Relaxed structures from a DFT study of Co on W's site in W (Im-3m)

They can include metastable forms and reference structures, such as a clean host or a free molecule. Learned potentials proposed many of the starting structures, and made any amorphous part.

A periodic cell (CoW127, net moment 2 μB), relaxed in PBEsol:
128
Lattice="0 12.6175 0 12.6175 0 0 0 0 -12.6175" pbc="T T T"
W 0 0 -12.583
W 3.149 0.001 -12.613
W 9.47 0 -12.613
W 0 3.149 -12.614
W 0.001 9.469 -12.614
W 1.573 1.574 -11.038
W 4.73 1.576 -11.041
W 7.888 1.576 -11.041
W 11.045 1.574 -11.039
W 1.576 4.73 -11.04
W 4.731 4.73 -11.04
W 7.888 4.731 -11.041
W 11.043 4.731 -11.041
W 1.576 7.888 -11.041
W 4.731 7.888 -11.041
W 7.888 7.888 -11.04
W 11.042 7.888 -11.041
W 1.574 11.045 -11.039
W 4.731 11.043 -11.041
W 7.889 11.042 -11.041
W 11.045 11.045 -11.038
W 3.119 0 -9.465
W 6.309 0 -9.465
W 9.5 0 -9.465
W 0.001 3.119 -9.465
W 3.149 3.149 -9.465
W 9.469 3.149 -9.465
W 6.309 3.153 -9.465
W 0 6.309 -9.465
W 3.153 6.309 -9.465
W 6.309 6.309 -9.465
W 9.465 6.309 -9.465
W 0.001 9.499 -9.465
W 3.149 9.469 -9.465
W 6.309 9.465 -9.465
W 9.47 9.469 -9.465
Co -0.001 12.616 -9.465
W 1.574 1.574 -7.892
W 4.731 1.576 -7.889
W 7.889 1.576 -7.889
W 11.045 1.574 -7.892
W 1.576 4.73 -7.89
W 4.731 4.731 -7.889
W 7.888 4.731 -7.889
W 11.042 4.73 -7.889
W 1.577 7.888 -7.889
W 4.731 7.888 -7.889
W 7.888 7.888 -7.889
W 11.043 7.888 -7.889
W 1.574 11.044 -7.892
W 4.731 11.042 -7.89
W 7.888 11.042 -7.889
W 11.045 11.044 -7.891
W 0.001 0.001 -6.347
W 3.149 0 -6.316
W 6.309 0 -6.312
W 9.47 0 -6.317
W 0.001 3.149 -6.317
W 3.154 3.154 -6.311
W 6.309 3.154 -6.311
W 9.465 3.154 -6.312
W 0 6.309 -6.312
W 3.155 6.309 -6.311
W 6.309 6.309 -6.308
W 9.464 6.309 -6.311
W 0.001 9.469 -6.317
W 3.154 9.465 -6.312
W 6.31 9.463 -6.311
W 9.465 9.464 -6.311
W 1.576 1.576 -4.735
W 4.731 1.576 -4.735
W 7.888 1.576 -4.735
W 11.042 1.576 -4.735
W 1.577 4.731 -4.735
W 4.732 4.732 -4.734
W 7.887 4.731 -4.734
W 11.042 4.731 -4.735
W 1.576 7.888 -4.734
W 4.732 7.887 -4.734
W 7.887 7.887 -4.734
W 11.042 7.888 -4.735
W 1.577 11.042 -4.735
W 4.731 11.042 -4.735
W 7.888 11.042 -4.735
W 11.043 11.043 -4.735
W 0.001 0 -3.156
W 3.153 0 -3.156
W 6.31 0 -3.156
W 9.466 0 -3.156
W 0.001 3.153 -3.156
W 3.155 3.154 -3.156
W 6.309 3.157 -3.156
W 9.464 3.154 -3.156
W 0.001 6.309 -3.156
W 3.157 6.309 -3.156
W 6.309 6.309 -3.156
W 9.462 6.309 -3.156
W 0 9.465 -3.157
W 3.155 9.463 -3.156
W 6.309 9.461 -3.156
W 9.464 9.463 -3.156
W 1.576 1.576 -1.577
W 4.731 1.576 -1.578
W 7.888 1.576 -1.578
W 11.043 1.576 -1.578
W 1.576 4.731 -1.578
W 4.732 4.731 -1.578
W 7.887 4.732 -1.579
W 11.042 4.731 -1.578
W 1.576 7.888 -1.578
W 4.732 7.887 -1.579
W 7.887 7.887 -1.578
W 11.043 7.888 -1.578
W 1.576 11.042 -1.578
W 4.731 11.042 -1.578
W 7.888 11.042 -1.578
W 11.043 11.042 -1.578
W 6.309 0 0
W 3.154 3.154 -0.001
W 6.309 3.155 -0.002
W 9.465 3.154 -0.001
W 0.001 6.309 0
W 3.155 6.309 -0.002
W 6.309 6.309 -0.004
W 9.463 6.309 -0.002
W 3.154 9.464 -0.001
W 6.309 9.463 -0.002
W 9.465 9.465 -0.001

A periodic cell (CoW127, net moment 2.1 μB), relaxed in PBEsol:
128
Lattice="0 12.6175 0 12.6175 0 0 0 0 -12.6175" pbc="T T T"
W 0 0 -12.584
W 3.149 0 -12.612
W 6.309 0 -12.616
W 9.468 0 -12.612
W 0 3.149 -12.612
W 0 6.309 -12.616
W 0 9.468 -12.612
W 1.572 1.572 -11.035
W 4.73 1.576 -11.039
W 7.887 1.576 -11.039
W 11.046 1.572 -11.035
W 1.576 4.73 -11.039
W 4.731 4.731 -11.039
W 7.887 4.731 -11.039
W 11.041 4.73 -11.039
W 1.576 7.887 -11.039
W 4.731 7.887 -11.039
W 7.887 7.887 -11.039
W 11.041 7.887 -11.039
W 1.572 11.046 -11.035
W 4.73 11.041 -11.039
W 7.887 11.041 -11.039
W 11.046 11.046 -11.035
Co 0 0 -9.463
W 3.121 0 -9.463
W 6.309 0 -9.463
W 9.497 0 -9.463
W 0 3.121 -9.463
W 3.149 3.149 -9.463
W 9.468 3.149 -9.463
W 6.309 3.153 -9.463
W 0 6.309 -9.463
W 3.153 6.309 -9.463
W 6.309 6.309 -9.463
W 9.465 6.309 -9.463
W 0 9.497 -9.463
W 3.149 9.468 -9.463
W 6.309 9.465 -9.463
W 9.468 9.468 -9.463
W 1.572 1.572 -7.891
W 4.73 1.576 -7.887
W 7.887 1.576 -7.887
W 11.046 1.572 -7.891
W 1.576 4.73 -7.887
W 4.731 4.731 -7.887
W 7.887 4.731 -7.887
W 11.041 4.73 -7.887
W 1.576 7.887 -7.887
W 4.731 7.887 -7.887
W 7.887 7.887 -7.887
W 11.041 7.887 -7.887
W 1.572 11.046 -7.891
W 4.73 11.041 -7.887
W 7.887 11.041 -7.887
W 11.046 11.046 -7.891
W 0 0 -6.342
W 3.149 0 -6.314
W 6.309 0 -6.31
W 9.468 0 -6.314
W 0 3.149 -6.314
W 3.153 3.153 -6.31
W 6.309 3.154 -6.31
W 9.464 3.153 -6.31
W 0 6.309 -6.31
W 3.154 6.309 -6.31
W 6.309 6.309 -6.309
W 9.464 6.309 -6.31
W 0 9.468 -6.314
W 3.153 9.464 -6.31
W 6.309 9.464 -6.31
W 9.464 9.464 -6.31
W 1.576 1.576 -4.733
W 4.731 1.576 -4.733
W 7.887 1.576 -4.733
W 11.041 1.576 -4.733
W 1.576 4.731 -4.733
W 4.73 4.73 -4.733
W 7.887 4.73 -4.733
W 11.042 4.731 -4.733
W 1.576 7.887 -4.733
W 4.73 7.887 -4.733
W 7.887 7.887 -4.733
W 11.042 7.887 -4.733
W 1.576 11.041 -4.733
W 4.731 11.042 -4.733
W 7.887 11.042 -4.733
W 11.041 11.041 -4.733
W 0 0 -3.154
W 3.153 0 -3.154
W 6.309 0 -3.154
W 9.465 0 -3.154
W 0 3.153 -3.154
W 3.154 3.154 -3.154
W 6.309 3.154 -3.154
W 9.464 3.154 -3.154
W 0 6.309 -3.154
W 3.154 6.309 -3.154
W 6.309 6.309 -3.154
W 9.464 6.309 -3.154
W 0 9.465 -3.154
W 3.154 9.464 -3.154
W 6.309 9.464 -3.154
W 9.464 9.464 -3.154
W 1.576 1.576 -1.576
W 4.731 1.576 -1.576
W 7.887 1.576 -1.576
W 11.041 1.576 -1.576
W 1.576 4.731 -1.576
W 4.73 4.73 -1.576
W 7.887 4.73 -1.576
W 11.042 4.731 -1.576
W 1.576 7.887 -1.576
W 4.73 7.887 -1.576
W 7.887 7.887 -1.576
W 11.042 7.887 -1.576
W 1.576 11.041 -1.576
W 4.731 11.042 -1.576
W 7.887 11.042 -1.576
W 11.041 11.041 -1.576
W 3.153 3.153 0.001
W 6.309 3.154 0.001
W 9.464 3.153 0.001
W 3.154 6.309 0.001
W 6.309 6.309 0.001
W 9.464 6.309 0.001
W 3.153 9.464 0.001
W 6.309 9.464 0.001
W 9.464 9.464 0.001

A periodic cell (CoW127, net moment 2.4 μB), relaxed in r2SCAN:
128
Lattice="0 12.676 0 12.676 0 0 0 0 -12.676" pbc="T T T"
W 3.166 0 -12.673
W 9.51 0 -12.673
W 0 3.166 -12.673
W 0 9.51 -12.673
W 0 0 -12.645
W 1.58 1.58 -11.087
W 4.753 1.584 -11.091
W 7.922 1.584 -11.091
W 11.096 1.58 -11.087
W 1.584 4.753 -11.091
W 4.753 4.753 -11.09
W 7.923 4.753 -11.09
W 11.092 4.753 -11.091
W 1.584 7.922 -11.091
W 4.753 7.923 -11.09
W 7.923 7.923 -11.09
W 11.092 7.922 -11.091
W 1.58 11.096 -11.087
W 4.753 11.092 -11.091
W 7.922 11.092 -11.091
W 11.096 11.096 -11.087
Co 0 0 -9.507
W 3.139 0 -9.507
W 6.338 0 -9.507
W 9.537 0 -9.507
W 0 3.139 -9.507
W 3.166 3.166 -9.507
W 6.338 3.168 -9.507
W 9.51 3.166 -9.507
W 0 6.338 -9.507
W 3.168 6.338 -9.507
W 6.338 6.338 -9.507
W 9.508 6.338 -9.507
W 0 9.537 -9.507
W 3.166 9.51 -9.507
W 6.338 9.508 -9.507
W 9.51 9.51 -9.507
W 1.58 1.58 -7.927
W 4.753 1.584 -7.923
W 7.922 1.584 -7.923
W 11.096 1.58 -7.927
W 1.584 4.753 -7.923
W 4.753 4.753 -7.924
W 7.923 4.753 -7.924
W 11.092 4.753 -7.923
W 1.584 7.922 -7.923
W 4.753 7.923 -7.924
W 7.923 7.923 -7.924
W 11.092 7.922 -7.923
W 1.58 11.096 -7.927
W 4.753 11.092 -7.923
W 7.922 11.092 -7.923
W 11.096 11.096 -7.927
W 0 0 -6.368
W 3.166 0 -6.341
W 6.338 0 -6.339
W 9.51 0 -6.341
W 0 3.166 -6.341
W 3.168 3.168 -6.339
W 6.338 3.168 -6.339
W 9.508 3.168 -6.339
W 0 6.338 -6.339
W 3.168 6.338 -6.339
W 6.338 6.338 -6.339
W 9.508 6.338 -6.339
W 0 9.51 -6.341
W 3.168 9.508 -6.339
W 6.338 9.508 -6.339
W 9.508 9.508 -6.339
W 1.584 1.584 -4.753
W 4.753 1.583 -4.754
W 7.923 1.583 -4.754
W 11.092 1.584 -4.753
W 1.583 4.753 -4.754
W 4.752 4.752 -4.755
W 7.924 4.752 -4.755
W 11.093 4.753 -4.754
W 1.583 7.923 -4.754
W 4.752 7.924 -4.755
W 7.924 7.924 -4.755
W 11.093 7.923 -4.754
W 1.584 11.092 -4.753
W 4.753 11.093 -4.754
W 7.923 11.093 -4.754
W 11.092 11.092 -4.753
W 0 0 -3.169
W 3.168 0 -3.169
W 6.338 0 -3.169
W 9.508 0 -3.169
W 0 3.168 -3.169
W 3.168 3.168 -3.169
W 6.338 3.168 -3.169
W 9.508 3.168 -3.169
W 0 6.338 -3.169
W 3.168 6.338 -3.169
W 6.338 6.338 -3.169
W 9.508 6.338 -3.169
W 0 9.508 -3.169
W 3.168 9.508 -3.169
W 6.338 9.508 -3.169
W 9.508 9.508 -3.169
W 1.584 1.584 -1.584
W 4.753 1.583 -1.584
W 7.923 1.583 -1.584
W 11.092 1.584 -1.584
W 1.583 4.753 -1.584
W 4.752 4.752 -1.583
W 7.924 4.752 -1.583
W 11.093 4.753 -1.584
W 1.583 7.923 -1.584
W 4.752 7.924 -1.583
W 7.924 7.924 -1.583
W 11.093 7.923 -1.584
W 1.584 11.092 -1.584
W 4.753 11.093 -1.584
W 7.923 11.093 -1.584
W 11.092 11.092 -1.584
W 6.338 0 0.001
W 3.168 3.168 0.001
W 6.338 3.168 0.001
W 9.508 3.168 0.001
W 0 6.338 0.001
W 3.168 6.338 0.001
W 6.338 6.338 0.001
W 9.508 6.338 0.001
W 3.168 9.508 0.001
W 6.338 9.508 0.001
W 9.508 9.508 0.001

A periodic cell (CoW127, net moment 2.3 μB), relaxed in RPBE:
128
Lattice="0 12.7888 0 12.7888 0 0 0 0 -12.7888" pbc="T T T"
W 0 0 -12.758
W 3.193 0 -12.785
W 6.394 0 -12.787
W 9.596 0 -12.785
W 0 3.193 -12.785
W 3.196 3.196 -12.787
W 9.593 3.196 -12.787
W 0 6.394 -12.787
W 0 9.596 -12.785
W 3.196 9.593 -12.787
W 9.593 9.593 -12.787
W 1.595 1.595 -11.187
W 4.795 1.598 -11.19
W 7.993 1.598 -11.19
W 11.194 1.595 -11.187
W 1.598 4.795 -11.19
W 4.795 4.795 -11.189
W 7.994 4.795 -11.189
W 11.191 4.795 -11.19
W 1.598 7.993 -11.19
W 4.795 7.994 -11.189
W 7.994 7.994 -11.189
W 11.191 7.993 -11.19
W 1.595 11.194 -11.187
W 4.795 11.191 -11.19
W 7.993 11.191 -11.19
W 11.194 11.194 -11.187
Co 0 0 -9.592
W 3.166 0 -9.592
W 6.394 0 -9.592
W 9.623 0 -9.592
W 0 3.166 -9.592
W 3.193 3.193 -9.592
W 6.394 3.196 -9.592
W 9.596 3.193 -9.592
W 0 6.394 -9.592
W 3.196 6.394 -9.592
W 6.394 6.394 -9.592
W 9.593 6.394 -9.592
W 0 9.623 -9.592
W 3.193 9.596 -9.592
W 6.394 9.593 -9.592
W 9.596 9.596 -9.592
W 1.595 1.595 -7.997
W 4.795 1.598 -7.994
W 7.993 1.598 -7.994
W 11.194 1.595 -7.997
W 1.598 4.795 -7.994
W 4.795 4.795 -7.994
W 7.994 4.795 -7.994
W 11.191 4.795 -7.994
W 1.598 7.993 -7.994
W 4.795 7.994 -7.994
W 7.994 7.994 -7.994
W 11.191 7.993 -7.994
W 1.595 11.194 -7.997
W 4.795 11.191 -7.994
W 7.993 11.191 -7.994
W 11.194 11.194 -7.997
W 0 0 -6.426
W 3.193 0 -6.399
W 6.394 0 -6.396
W 9.596 0 -6.399
W 0 3.193 -6.399
W 3.196 3.196 -6.396
W 6.394 3.196 -6.395
W 9.593 3.196 -6.396
W 0 6.394 -6.396
W 3.196 6.394 -6.395
W 6.394 6.394 -6.395
W 9.592 6.394 -6.395
W 0 9.596 -6.399
W 3.196 9.593 -6.396
W 6.394 9.592 -6.395
W 9.593 9.593 -6.396
W 1.598 1.598 -4.796
W 4.795 1.597 -4.797
W 7.994 1.597 -4.797
W 11.191 1.598 -4.796
W 1.597 4.795 -4.797
W 4.795 4.795 -4.797
W 7.994 4.795 -4.797
W 11.192 4.795 -4.797
W 1.597 7.994 -4.797
W 4.795 7.994 -4.797
W 7.994 7.994 -4.797
W 11.192 7.994 -4.797
W 1.598 11.191 -4.796
W 4.795 11.192 -4.797
W 7.994 11.192 -4.797
W 11.191 11.191 -4.796
W 0 0 -3.197
W 3.196 0 -3.197
W 6.394 0 -3.197
W 9.593 0 -3.197
W 0 3.196 -3.197
W 3.196 3.196 -3.197
W 6.394 3.197 -3.197
W 9.592 3.196 -3.197
W 0 6.394 -3.197
W 3.197 6.394 -3.197
W 6.394 6.394 -3.197
W 9.592 6.394 -3.197
W 0 9.593 -3.197
W 3.196 9.592 -3.197
W 6.394 9.592 -3.197
W 9.592 9.592 -3.197
W 1.598 1.598 -1.598
W 4.795 1.597 -1.598
W 7.994 1.597 -1.598
W 11.191 1.598 -1.598
W 1.597 4.795 -1.598
W 4.795 4.795 -1.597
W 7.994 4.795 -1.597
W 11.192 4.795 -1.598
W 1.597 7.994 -1.598
W 4.795 7.994 -1.597
W 7.994 7.994 -1.597
W 11.192 7.994 -1.598
W 1.598 11.191 -1.598
W 4.795 11.192 -1.598
W 7.994 11.192 -1.598
W 11.191 11.191 -1.598
W 6.394 3.196 0.001
W 3.196 6.394 0.001
W 6.394 6.394 0.001
W 9.592 6.394 0.001
W 6.394 9.592 0.001
